Relaxed structures from a DFT study of TiCl adsorbed on Si-terminated C54-TiSi2(111)

They can include metastable forms and reference structures, such as a clean host or a free molecule. Learned potentials proposed many of the starting structures, and made any amorphous part.

A slab (ClSi48Ti25), relaxed in rev-vdW-DF2 with the first 30 atoms held:
74
Lattice="11.8869 0 0 -3.2621 11.4608 0 0 0 22.5" pbc="T T F"
Si 0.07 2.651 6
Si 6.014 2.651 6
Si 2.945 6.471 6
Si 8.889 6.471 6
Si -0.123 10.292 6
Si 5.82 10.292 6
Si 3.042 1.896 6.934
Si 8.986 1.896 6.934
Si -0.026 5.716 6.934
Si 5.917 5.716 6.934
Si 2.849 9.536 6.934
Si 8.792 9.536 6.934
Ti 5.072 0.384 7.256
Ti 11.016 0.384 7.256
Ti 2.004 4.204 7.256
Ti 7.947 4.204 7.256
Ti -1.065 8.024 7.256
Ti 4.879 8.024 7.256
Ti -0.968 3.448 8.19
Ti 4.975 3.448 8.19
Ti 1.907 7.269 8.19
Ti 7.85 7.269 8.19
Ti -1.162 11.089 8.19
Ti 4.782 11.089 8.19
Si 1.062 1.936 8.512
Si 7.005 1.936 8.512
Si 3.937 5.757 8.512
Si 9.88 5.757 8.512
Si 0.868 9.577 8.512
Si 6.812 9.577 8.512
Si 6.906 5.03 9.441
Si 3.983 1.194 9.456
Si 9.94 1.209 9.463
Si 0.926 5.027 9.461
Si -2.148 8.849 9.46
Si 3.811 8.859 9.462
Si 2.903 3.432 9.733
Si 8.88 3.449 9.744
Si -0.152 7.273 9.725
Si 5.79 7.263 9.744
Si 2.729 11.096 9.736
Si 8.672 11.095 9.74
Si -0.05 2.695 10.541
Si 5.893 2.667 10.537
Si 2.816 6.526 10.546
Si 8.757 6.499 10.519
Si -0.253 10.337 10.548
Si 5.705 10.347 10.541
Ti 4.853 4.971 10.938
Ti -1.08 5.003 11.134
Ti 2.01 1.201 11.151
Ti 7.937 1.196 11.16
Ti 1.806 8.831 11.162
Ti 7.732 8.802 11.153
Ti 4.927 0.447 11.903
Ti 10.87 0.46 11.903
Ti 1.896 4.289 11.916
Ti 7.791 4.286 11.888
Ti -1.211 8.096 11.884
Ti 4.735 8.079 11.913
Si 9.741 2.758 12.288
Si 0.728 6.563 12.262
Si -2.334 10.398 12.262
Si 3.619 10.391 12.267
Si 3.843 2.792 12.363
Si 6.604 6.532 12.419
Si 0.198 2.641 12.899
Si 6.171 2.616 12.934
Si 8.998 6.456 12.862
Si -0.004 10.278 12.915
Si 5.947 10.252 12.904
Si 3.034 6.465 12.953
Ti 4.976 4.927 13.648
Cl 5.095 4.931 15.863

A slab (ClSi48Ti25), relaxed in rev-vdW-DF2 with the first 30 atoms held:
74
Lattice="11.8869 0 0 -3.2621 11.4608 0 0 0 22.5" pbc="T T F"
Si 0.07 2.651 6
Si 6.014 2.651 6
Si 2.945 6.471 6
Si 8.889 6.471 6
Si -0.123 10.292 6
Si 5.82 10.292 6
Si 3.042 1.896 6.934
Si 8.986 1.896 6.934
Si -0.026 5.716 6.934
Si 5.917 5.716 6.934
Si 2.849 9.536 6.934
Si 8.792 9.536 6.934
Ti 5.072 0.384 7.256
Ti 11.016 0.384 7.256
Ti 2.004 4.204 7.256
Ti 7.947 4.204 7.256
Ti -1.065 8.024 7.256
Ti 4.879 8.024 7.256
Ti -0.968 3.448 8.19
Ti 4.975 3.448 8.19
Ti 1.907 7.269 8.19
Ti 7.85 7.269 8.19
Ti -1.162 11.089 8.19
Ti 4.782 11.089 8.19
Si 1.062 1.936 8.512
Si 7.005 1.936 8.512
Si 3.937 5.757 8.512
Si 9.88 5.757 8.512
Si 0.868 9.577 8.512
Si 6.812 9.577 8.512
Si 9.973 1.21 9.441
Si 3.994 1.208 9.461
Si 0.92 5.028 9.46
Si 6.88 5.038 9.462
Si -2.14 8.85 9.463
Si 3.79 8.834 9.455
Si 8.859 3.443 9.745
Si 2.916 3.453 9.724
Si -0.146 7.274 9.74
Si 5.797 7.275 9.736
Si 2.708 11.072 9.733
Si 8.686 11.089 9.743
Si -0.062 2.678 10.518
Si 5.884 2.705 10.547
Si 2.815 6.516 10.548
Si 8.773 6.526 10.541
Si -0.243 10.335 10.542
Si 5.698 10.306 10.538
Ti 7.92 1.149 10.937
Ti 1.986 1.181 11.133
Ti 1.816 8.84 11.15
Ti -1.087 4.981 11.154
Ti 4.875 5.01 11.161
Ti 7.743 8.836 11.16
Ti 4.964 0.468 11.916
Ti 10.859 0.464 11.887
Ti 1.857 4.274 11.883
Ti 7.803 4.258 11.914
Ti -1.211 8.099 11.902
Ti 4.732 8.085 11.903
Si 3.796 2.742 12.26
Si 0.734 6.577 12.263
Si 6.688 6.57 12.266
Si -2.34 10.398 12.289
Si 9.671 2.709 12.423
Si 3.649 10.431 12.361
Si 0.18 2.634 12.86
Si 9.016 6.431 12.904
Si 3.064 6.455 12.915
Si 0.005 10.28 12.899
Si 5.978 10.255 12.934
Si 6.101 2.646 12.953
Ti 8.04 1.104 13.649
Cl 8.155 1.109 15.864
